Relaxed crystal structures

MgMnRhSn (I-4m2), relaxed in r2SCAN:
{"group": "I-4m2", "cell": {"a": 4.035, "c": 8.154}, "sites": [["Mg", "2a", 0, 0, 0], ["Mn", "2c", 0, 0.5, 0.25], ["Rh", "2b", 0, 0, 0.5], ["Sn", "2d", 0, 0.5, 0.75]]}

MnRhZnSn (I-4m2), relaxed in r2SCAN:
{"group": "I-4m2", "cell": {"a": 3.95, "c": 8.044}, "sites": [["Zn", "2a", 0, 0, 0], ["Mn", "2c", 0, 0.5, 0.25], ["Rh", "2b", 0, 0, 0.5], ["Sn", "2d", 0, 0.5, 0.75]]}

FeRuRhSn (F-43m), relaxed in r2SCAN:
{"group": "F-43m", "cell": {"a": 6.202}, "sites": [["Ru", "4c", 0.25, 0.25, 0.25], ["Rh", "4d", 0.75, 0.75, 0.75], ["Fe", "4a", 0, 0, 0], ["Sn", "4b", 0.5, 0.5, 0.5]]}

Fe2Ru3RhSn2 (Pn-3m), relaxed in r2SCAN:
{"group": "Pn-3m", "origin": 2, "cell": {"a": 6.192}, "sites": [["Rh", "2a", 0.25, 0.25, 0.25], ["Ru", "6d", 0.25, 0.75, 0.75], ["Fe", "4b", 0, 0, 0], ["Sn", "4c", 0.5, 0.5, 0.5]]}

Fe2Ru3IrSn2 (Pn-3m), relaxed in r2SCAN:
{"group": "Pn-3m", "origin": 2, "cell": {"a": 6.201}, "sites": [["Ir", "2a", 0.25, 0.25, 0.25], ["Ru", "6d", 0.25, 0.75, 0.75], ["Fe", "4b", 0, 0, 0], ["Sn", "4c", 0.5, 0.5, 0.5]]}

Fe4Ru5Rh3Sn4 (P-43m), relaxed in r2SCAN:
{"group": "P-43m", "cell": {"a": 6.199}, "sites": [["Ru", "1a", 0, 0, 0], ["Rh", "3c", 0, 0.5, 0.5], ["Ru", "1b", 0.5, 0.5, 0.5], ["Ru", "3d", 0.5, 0, 0], ["Fe", "4e", 0.2471, 0.2471, 0.2471], ["Sn", "4e", 0.7497, 0.7497, 0.7497]]}

LiFeRhSn (F-43m), relaxed in r2SCAN:
{"group": "F-43m", "cell": {"a": 6.194}, "sites": [["Rh", "4c", 0.25, 0.25, 0.25], ["Li", "4d", 0.75, 0.75, 0.75], ["Fe", "4a", 0, 0, 0], ["Sn", "4b", 0.5, 0.5, 0.5]]}

Fe4Ru7PdSn4 (P-43m), relaxed in r2SCAN:
{"group": "P-43m", "cell": {"a": 6.202}, "sites": [["Pd", "1a", 0, 0, 0], ["Ru", "3c", 0, 0.5, 0.5], ["Ru", "1b", 0.5, 0.5, 0.5], ["Ru", "3d", 0.5, 0, 0], ["Fe", "4e", 0.2549, 0.2549, 0.2549], ["Sn", "4e", 0.7493, 0.7493, 0.7493]]}

Fe4Ru7CuSn4 (P-43m), relaxed in r2SCAN:
{"group": "P-43m", "cell": {"a": 6.179}, "sites": [["Cu", "1a", 0, 0, 0], ["Ru", "3c", 0, 0.5, 0.5], ["Ru", "1b", 0.5, 0.5, 0.5], ["Ru", "3d", 0.5, 0, 0], ["Fe", "4e", 0.2524, 0.2524, 0.2524], ["Sn", "4e", 0.751, 0.751, 0.751]]}

Fe2Ru3RhSn2 (P-4m2), relaxed in r2SCAN:
{"group": "P-4m2", "cell": {"a": 4.376, "c": 6.201}, "sites": [["Rh", "1a", 0, 0, 0], ["Ru", "1b", 0.5, 0.5, 0], ["Ru", "1c", 0.5, 0.5, 0.5], ["Ru", "1d", 0, 0, 0.5], ["Fe", "2g", 0, 0.5, 0.2553], ["Sn", "2g", 0, 0.5, 0.7508]]}

Fe2Ru3RhSn2 (I-42d), relaxed in r2SCAN:
{"group": "I-42d", "cell": {"a": 6.197, "c": 12.365}, "sites": [["Rh", "4a", 0, 0, 0], ["Ru", "4b", 0, 0, 0.5], ["Ru", "8c", 0, 0, 0.249], ["Fe", "8d", 0.2555, 0.25, 0.125], ["Sn", "8d", 0.7492, 0.25, 0.125]]}

Fe2Ru3RhSn2 (Amm2), relaxed in r2SCAN:
{"group": "Amm2", "cell": {"a": 4.45, "b": 5.562, "c": 9.851}, "sites": [["Sn", "2a", 0, 0, 0.3333], ["Rh", "2a", 0, 0, 0.821], ["Fe", "4d", 0, 0.2161, 0.0724], ["Sn", "2b", 0.5, 0, 0.6724], ["Ru", "2b", 0.5, 0, 0.1666], ["Ru", "4e", 0.5, 0.2496, 0.9282]]}
